Relaxed surfaces of ZrSnCs2Te4 (P2/c)

Miller indices refer to the conventional cell with roughly a = 9.1 Å, b = 9.1 Å, c = 7.7 Å, beta = 107.1°. A slab's termination, or an adsorbate's site, needn't be the most stable one. Unless it was free, the lattice is the bulk crystal's, which may come from another functional.

A (10-1) slab with H2O added as an adsorbate (Cs8H2OSn4Te16Zr4), relaxed in r2SCAN+rVV10 with the first 16 atoms held:
35
Lattice="9.0281 0 0 0 10.0544 0 0 0 27.1057" pbc="T T F"
Cs 7.884 4.031 6.831
Te 0.878 7.17 6.936
Cs 3.35 3.909 6.958
Te 5.76 7.08 7.142
Te 5.861 1.002 7.524
Sn 3.355 8.982 7.487
Te 0.879 1.04 7.74
Zr 7.839 8.958 7.807
Cs 1.065 5.944 10.438
Te 3.192 8.988 10.41
Zr 1.141 1.041 10.611
Sn 5.59 1.009 10.565
Cs 5.549 5.922 10.648
Te 7.93 8.935 10.566
Te 3.199 2.976 10.703
Te 7.959 3.002 11.031
Te 1.079 0.812 13.577
Te 5.838 0.835 13.895
Sn 3.447 2.817 14.024
Zr 7.899 2.777 13.992
Cs 3.479 7.926 13.975
Te 1.104 4.922 14.105
Cs 7.982 7.909 14.141
Te 5.848 4.887 14.188
Te 8.113 2.766 16.873
Zr 1.209 4.834 16.911
Te 3.228 2.789 17.048
Sn 5.699 4.906 17.112
Te 3.288 6.8 17.506
Te 8.094 6.771 17.642
Cs 1.15 9.862 17.61
Cs 5.687 9.947 17.652
O 1.116 4.626 19.303
H 0.386 5.254 19.463
H 1.922 5.099 19.561

A (10-1) slab with H2O added as an adsorbate (Cs8H2OSn4Te16Zr4), relaxed in r2SCAN+rVV10 with the first 16 atoms held:
35
Lattice="9.0281 0 0 0 10.0544 0 0 0 27.1057" pbc="T T F"
Cs 7.884 4.031 6.831
Te 0.878 7.17 6.936
Cs 3.35 3.909 6.958
Te 5.76 7.08 7.142
Te 5.861 1.002 7.524
Sn 3.355 8.982 7.487
Te 0.879 1.04 7.74
Zr 7.839 8.958 7.807
Cs 1.065 5.944 10.438
Te 3.192 8.988 10.41
Zr 1.141 1.041 10.611
Sn 5.59 1.009 10.565
Cs 5.549 5.922 10.648
Te 7.93 8.935 10.566
Te 3.199 2.976 10.703
Te 7.959 3.002 11.031
Te 1.063 0.804 13.563
Te 5.823 0.827 13.887
Sn 3.434 2.782 13.997
Zr 7.881 2.761 13.991
Te 1.091 4.924 14.038
Cs 3.463 7.953 14.002
Te 5.826 4.872 14.205
Cs 7.963 7.927 14.2
Zr 1.192 4.845 16.792
Te 8.146 2.73 16.851
Te 3.141 2.747 17.058
Sn 5.607 4.816 17.122
Te 3.238 6.739 17.509
Te 8.127 6.611 17.671
Cs 5.676 9.968 17.691
Cs 1.093 9.816 18.01
H 7.78 8.244 19.568
O 7.687 9.14 19.962
H 7.618 8.996 20.91
